Relaxed point defects in CaNdIn (P63/mmc)

Each is one defect in a periodic cell, named by the atoms that it adds and removes. Nearby atoms may have rearranged, and its site needn't be the most stable one. Unless it was free, the lattice is the bulk crystal's, which may come from another functional.

One interstitial H atom (Ca12HIn12Nd12), relaxed in r2SCAN with the lattice free:
37
Lattice="8.2741 4.7712 0.0115 0 9.5424 0.0229 0 0.0329 14.0139" pbc="T T T"
Ca 0.007 0.027 -0.001
Ca 2.787 4.798 0.01
H 2.959 9.569 0.022
Ca 5.475 9.569 0.022
Nd 2.777 8.041 1.715
Nd 5.557 3.234 1.777
In 0.032 6.41 1.764
In 5.515 6.409 1.758
Nd 8.266 8.005 1.756
In 2.769 1.713 1.861
Ca 0.021 0.054 3.506
Ca 2.769 4.849 3.517
Ca 5.547 9.589 3.533
Nd 2.78 1.622 5.27
In 0.023 3.225 5.256
In 5.533 3.225 5.263
Nd 0.019 6.414 5.272
Nd 5.536 6.409 5.264
In 2.778 7.988 5.28
Ca 0.016 0.043 7.006
Ca 2.78 4.814 7.017
Ca 5.537 9.586 7.029
In 2.778 1.641 8.755
Nd 0.019 3.215 8.762
Nd 5.536 3.22 8.77
In 0.023 6.404 8.779
In 5.533 6.404 8.771
Nd 2.78 8.007 8.765
Ca 2.769 4.78 10.518
Ca 0.021 9.574 10.529
Ca 5.547 9.582 10.524
In 2.769 7.915 12.174
In 0.032 3.219 12.27
In 5.515 3.219 12.277
Nd 5.557 6.395 12.258
Nd 2.777 11.13 12.343
Nd 8.266 11.166 12.302

One Ca vacancy (Ca15In16Nd16), relaxed in r2SCAN:
47
Lattice="5.5125 9.548 0 5.5125 -9.548 0 0 0 -13.9877" pbc="T T T"
Nd 5.513 -6.447 -12.363
Nd 2.685 -1.55 -12.363
Nd 8.34 -1.55 -12.363
In 5.513 -3.183 -12.268
In 2.799 1.616 -12.174
In 8.226 1.616 -12.174
Nd 5.513 3.183 -12.208
In 5.513 6.316 -12.174
Ca 0 0 -10.683
Ca 2.787 -4.756 -10.512
Ca 8.238 -4.756 -10.512
Ca 5.513 -0.036 -10.512
In 5.513 -6.363 -8.768
In 2.759 -1.593 -8.768
In 8.266 -1.593 -8.768
Nd 2.743 1.583 -8.765
Nd 8.283 1.583 -8.765
Nd 5.513 6.381 -8.765
Nd 5.513 -3.183 -8.742
In 5.513 3.183 -8.717
Ca 2.756 -4.774 -6.994
Ca 0 0 -6.994
Ca 5.513 0 -6.994
Ca 2.756 4.774 -6.994
In 5.513 -3.183 -5.271
Nd 5.513 -6.381 -5.223
Nd 2.743 -1.583 -5.223
Nd 8.283 -1.583 -5.223
In 2.759 1.593 -5.22
In 8.266 1.593 -5.22
Nd 5.513 3.183 -5.246
In 5.513 6.363 -5.22
Ca 5.513 0.036 -3.475
Ca 2.787 4.756 -3.475
Ca 8.238 4.756 -3.475
Ca 0 0 -3.305
In 5.513 -6.316 -1.814
Nd 5.513 -3.183 -1.78
In 2.799 -1.616 -1.814
In 8.226 -1.616 -1.814
In 5.513 3.183 -1.719
Nd 2.685 1.55 -1.625
Nd 8.34 1.55 -1.625
Nd 5.513 6.447 -1.625
Ca 2.756 -4.774 0
Ca 5.513 0 0
Ca 2.756 4.774 0

One Nd vacancy (Ca16In16Nd15), relaxed in r2SCAN:
47
Lattice="5.5125 9.548 0 5.5125 -9.548 0 0 0 -13.9877" pbc="T T T"
Ca 5.513 0 -13.969
Ca 5.513 -9.219 -13.917
Ca 3.041 -4.939 -13.917
Ca 7.984 -4.939 -13.917
In 5.513 -3.149 -12.239
Nd 2.726 -1.609 -12.239
Nd 8.299 -1.609 -12.239
In 2.786 1.574 -12.239
In 8.239 1.574 -12.239
Nd 5.513 3.217 -12.239
In 5.513 6.365 -12.239
Ca 5.513 -9.219 -10.562
Ca 3.041 -4.939 -10.562
Ca 7.984 -4.939 -10.562
Ca 5.513 0 -10.51
Nd 5.513 6.365 -8.895
Nd 5.513 -3.146 -8.697
In 2.753 -1.593 -8.733
In 8.272 -1.593 -8.733
Nd 2.788 1.573 -8.697
Nd 8.237 1.573 -8.697
In 5.513 3.186 -8.733
In 5.513 -6.365 -8.55
Ca 5.513 0 -6.99
Ca 2.796 4.797 -7.022
Ca 8.229 4.797 -7.022
Ca 5.513 9.502 -7.022
Nd 5.513 -6.365 -5.245
In 5.513 -3.171 -5.245
Nd 2.753 -1.593 -5.245
Nd 8.272 -1.593 -5.245
In 2.767 1.585 -5.245
In 8.259 1.585 -5.245
Nd 5.513 3.186 -5.245
In 5.513 6.365 -5.245
Ca 5.513 0 -3.501
Ca 2.796 4.797 -3.469
Ca 8.229 4.797 -3.469
Ca 5.513 9.502 -3.469
In 5.513 -6.365 -1.941
Nd 5.513 -3.146 -1.794
In 2.753 -1.593 -1.757
In 8.272 -1.593 -1.757
Nd 2.788 1.573 -1.794
Nd 8.237 1.573 -1.794
In 5.513 3.186 -1.757
Nd 5.513 6.365 -1.596

One In vacancy (Ca16In15Nd16), relaxed in r2SCAN:
47
Lattice="5.5125 9.548 0 5.5125 -9.548 0 0 0 -13.9877" pbc="T T T"
Ca 5.513 0 -13.981
Nd 5.513 -6.365 -12.303
Nd 2.766 -1.586 -12.261
Nd 8.259 -1.586 -12.261
Nd 5.513 3.172 -12.261
In 5.513 6.365 -12.256
In 5.513 -3.199 -12.202
In 2.742 1.599 -12.202
In 8.283 1.599 -12.202
Ca 5.513 0 -10.46
Ca 2.856 4.831 -10.523
Ca 8.169 4.831 -10.523
Ca 5.513 9.433 -10.523
Nd 5.513 -3.312 -8.742
In 2.797 -1.568 -8.742
In 8.228 -1.568 -8.742
Nd 2.644 1.656 -8.742
Nd 8.381 1.656 -8.742
In 5.513 3.135 -8.742
Nd 5.513 6.365 -8.742
Ca 5.513 0 -7.025
Ca 2.856 4.831 -6.962
Ca 8.169 4.831 -6.962
Ca 5.513 9.433 -6.962
In 5.513 -3.199 -5.283
In 2.742 1.599 -5.283
In 8.283 1.599 -5.283
Nd 5.513 -6.365 -5.182
Nd 2.766 -1.586 -5.224
Nd 8.259 -1.586 -5.224
Nd 5.513 3.172 -5.224
In 5.513 6.365 -5.228
Ca 5.513 -9.546 -3.49
Ca 2.758 -4.775 -3.49
Ca 8.267 -4.775 -3.49
Ca 5.513 0 -3.504
In 5.513 -6.365 -1.748
Nd 5.513 -3.181 -1.748
In 2.758 -1.59 -1.748
In 8.267 -1.59 -1.748
Nd 2.758 1.59 -1.748
Nd 8.267 1.59 -1.748
In 5.513 3.18 -1.748
Nd 5.513 6.365 -1.748
Ca 5.513 -9.546 -0.007
Ca 2.758 -4.775 -0.007
Ca 8.267 -4.775 -0.007
